Relaxed structures: C2/m SrBi2O4(100) on F-43m AlP(110)

3 cells of SrBi2O4(100) on 4 of AlP(110), with [011] along [1-10]; the film is strained by +4.5% and +2.9% in the plane and −2.4% along its normal. The learned potential PET-MAD placed the film on the substrate, for up to three pairs of terminations. DFT then relaxed up to 6 Å on each side of the interface, with the rest of the substrate held and the rest of the film rigid, and the same atoms of each slab alone.

The interface (40 Al, 24 Bi, 48 O, 40 P and 12 Sr atoms), relaxed in r2SCAN+rVV10:
164
Lattice="7.7267 0 0 0 10.9272 0 0 0 50.4" pbc="T T F"
P 3.858 1.223 7.227
P 7.722 1.223 7.227
P 3.858 6.686 7.227
P 7.722 6.686 7.227
Al 1.927 2.326 7.834
Al 5.791 2.326 7.834
Al 1.927 7.79 7.834
Al 5.791 7.79 7.834
Al 3.863 0.003 9.249
Al 7.726 0.003 9.249
Al 3.863 5.467 9.249
Al 7.726 5.467 9.249
P 1.93 4.099 9.343
P 5.793 4.099 9.343
P 1.93 9.562 9.343
P 5.793 9.562 9.343
P 0 1.342 11.242
P 3.863 1.342 11.242
P 0 6.806 11.242
P 3.863 6.806 11.242
Al 1.933 2.717 11.281
Al 5.796 2.717 11.281
Al 1.933 8.181 11.281
Al 5.796 8.181 11.281
Al 0 0 13.189
Al 3.863 0 13.189
P 1.932 4.098 13.189
P 5.795 4.098 13.189
Al 0 5.464 13.189
Al 3.863 5.464 13.189
P 1.932 9.561 13.189
P 5.795 9.561 13.189
P 0 1.366 15.12
P 3.863 1.366 15.12
Al 1.932 2.732 15.12
Al 5.795 2.732 15.12
P 0 6.83 15.12
P 3.863 6.83 15.12
Al 1.932 8.195 15.12
Al 5.795 8.195 15.12
Al 0 0 17.052
Al 3.863 0 17.052
P 1.932 4.098 17.052
P 5.795 4.098 17.052
Al 0 5.464 17.052
Al 3.863 5.464 17.052
P 1.932 9.561 17.052
P 5.795 9.561 17.052
P 0 1.366 18.984
P 3.863 1.366 18.984
Al 1.932 2.732 18.984
Al 5.795 2.732 18.984
P 0 6.83 18.984
P 3.863 6.83 18.984
Al 1.932 8.195 18.984
Al 5.795 8.195 18.984
P 1.928 4.084 20.93
P 5.79 4.093 20.904
Al 3.857 5.471 20.946
Al 7.725 5.457 20.889
P 1.928 9.547 20.914
P 5.806 9.558 20.927
Al 3.859 10.906 20.878
Al 0.011 0.014 20.954
P 3.853 1.391 22.8
Al 5.822 2.702 22.823
P 7.721 6.858 22.827
P 0.01 1.333 22.939
Al 1.915 2.754 22.911
P 3.862 6.832 22.898
Al 1.938 8.207 22.876
Al 5.771 8.21 22.889
Al 0.04 5.042 24.264
Al 3.832 10.542 24.267
P 5.796 3.962 24.764
Al 3.96 5.457 24.842
P 1.876 9.481 24.845
P 2.004 4.04 24.888
P 5.757 9.451 24.899
Al 7.651 10.856 24.897
O 4.106 6.213 26.473
O 7.618 0.57 26.578
Bi 1.808 1.361 27.325
Bi 3.887 8.445 27.26
Bi 5.722 1.833 27.496
Bi 6.603 5.027 27.55
O 7.442 3.057 27.79
Bi 0.525 8.766 27.836
Bi 2.776 5.058 27.901
O 2.169 10.212 27.979
O 4.817 3.921 28.078
O 2.101 7.3 28.084
O 5.059 8.479 28.948
O 1.982 1.888 29.296
O 7.209 5.506 29.441
O 5.746 1.346 29.477
O 0.404 8.962 29.84
O 3.123 5.308 29.877
Sr 7.586 2.948 30.442
Sr 2.302 10.355 30.544
Sr 5.075 6.573 30.585
Sr 3.691 2.946 30.784
Sr 1.139 6.644 30.827
Sr 6.141 10.126 30.781
O 0.407 0.675 31.51
O 5.644 4.246 31.516
O 3.13 8.085 31.503
O 4.054 0.5 31.996
O 1.478 4.143 31.996
O 6.63 7.785 31.996
Bi 0.501 0.69 33.513
Bi 5.652 4.333 33.513
Bi 3.077 7.975 33.513
O 6.408 2.147 33.58
O 3.885 3.105 33.629
O 3.833 5.79 33.58
O 1.31 6.747 33.629
O 1.257 9.432 33.58
O 6.461 10.389 33.629
Bi 4.665 0.933 33.89
Bi 2.09 4.575 33.89
Bi 7.241 8.217 33.89
Bi 7.297 2.777 36.737
Bi 4.721 6.419 36.737
Bi 2.145 10.062 36.737
O 0.352 0.601 36.999
O 5.503 4.243 36.999
O 2.928 7.886 36.999
O 5.556 1.56 37.051
Bi 3.733 3.022 37.112
O 2.98 5.203 37.051
Bi 1.158 6.665 37.112
O 0.405 8.845 37.051
Bi 6.309 10.307 37.112
O 0.181 3.208 38.63
O 5.332 6.85 38.63
O 2.756 10.493 38.63
O 3.741 3.017 39.125
O 1.165 6.659 39.125
O 6.316 10.302 39.125
Sr 0.563 0.76 39.808
Sr 5.715 4.403 39.808
Sr 3.139 8.045 39.808
Sr 4.348 0.71 40.16
Sr 1.772 4.352 40.16
Sr 6.924 7.995 40.16
O 6.341 2.114 40.867
O 3.765 5.757 40.867
O 1.19 9.399 40.867
O 2.169 1.893 41.3
O 7.32 5.535 41.3
O 4.745 9.177 41.3
O 4.527 0.832 42.926
Bi 6.278 2.074 42.874
O 4.478 3.53 42.867
O 1.952 4.475 42.926
Bi 3.703 5.716 42.874
O 1.903 7.172 42.867
O 7.103 8.117 42.926
Bi 1.127 9.358 42.874
O 7.054 10.815 42.867
Bi 2.75 2.311 43.186
Bi 0.175 5.954 43.186
Bi 5.326 9.596 43.186

The strained slab of C2/m SrBi2O4(100) alone (24 Bi, 48 O and 12 Sr atoms), relaxed in r2SCAN+rVV10:
84
Lattice="7.7267 0 0 0 10.9272 0 0 0 28.8" pbc="T T F"
Bi 1.465 1.391 6.522
Bi 6.617 5.034 6.522
Bi 4.041 8.676 6.522
O 7.429 2.875 6.804
O 4.853 6.518 6.805
O 2.278 10.16 6.805
O 7.475 0.177 6.867
Bi 5.675 1.637 6.853
O 4.899 3.819 6.867
Bi 3.099 5.279 6.853
O 2.324 7.462 6.866
Bi 0.524 8.921 6.853
O 2.067 1.817 8.397
O 7.218 5.458 8.397
O 4.642 9.101 8.397
O 5.617 1.596 8.854
O 3.042 5.238 8.854
O 0.466 8.88 8.854
Sr 7.608 3.001 9.551
Sr 5.032 6.643 9.551
Sr 2.457 10.285 9.551
Sr 3.666 2.949 9.915
Sr 1.09 6.592 9.915
Sr 6.242 10.234 9.915
O 0.493 0.698 10.594
O 5.644 4.341 10.594
O 3.069 7.983 10.594
O 4.049 0.5 11.081
O 1.474 4.143 11.081
O 6.625 7.785 11.081
Bi 0.497 0.69 12.599
Bi 5.648 4.332 12.599
Bi 3.072 7.975 12.599
O 6.404 2.147 12.665
O 3.881 3.104 12.714
O 3.828 5.789 12.665
O 1.305 6.747 12.714
O 1.253 9.431 12.665
O 6.456 10.389 12.714
Bi 4.661 0.932 12.975
Bi 2.085 4.575 12.975
Bi 7.236 8.217 12.975
Bi 7.292 2.777 15.823
Bi 4.716 6.419 15.823
Bi 2.141 10.062 15.823
O 0.348 0.601 16.085
O 5.551 1.56 16.136
O 5.499 4.243 16.085
O 2.976 5.202 16.136
O 2.923 7.885 16.085
O 0.4 8.845 16.136
Bi 3.729 3.022 16.197
Bi 1.153 6.664 16.197
Bi 6.304 10.307 16.197
O 0.176 3.208 17.715
O 5.327 6.85 17.715
O 2.752 10.492 17.715
O 3.736 3.017 18.21
O 1.16 6.659 18.21
O 6.311 10.301 18.21
Sr 0.559 0.76 18.893
Sr 5.71 4.402 18.893
Sr 3.134 8.045 18.893
Sr 4.343 0.71 19.246
Sr 1.768 4.352 19.246
Sr 6.919 7.994 19.246
O 6.336 2.114 19.952
O 3.761 5.756 19.952
O 1.185 9.399 19.952
O 2.164 1.892 20.385
O 7.316 5.535 20.385
O 4.74 9.177 20.385
O 4.523 0.832 22.011
Bi 6.274 2.073 21.96
O 4.473 3.53 21.952
O 1.947 4.474 22.011
Bi 3.698 5.716 21.96
O 1.898 7.172 21.952
O 7.098 8.117 22.011
Bi 1.123 9.358 21.96
O 7.049 10.814 21.952
Bi 2.746 2.311 22.272
Bi 0.17 5.953 22.272
Bi 5.321 9.596 22.272
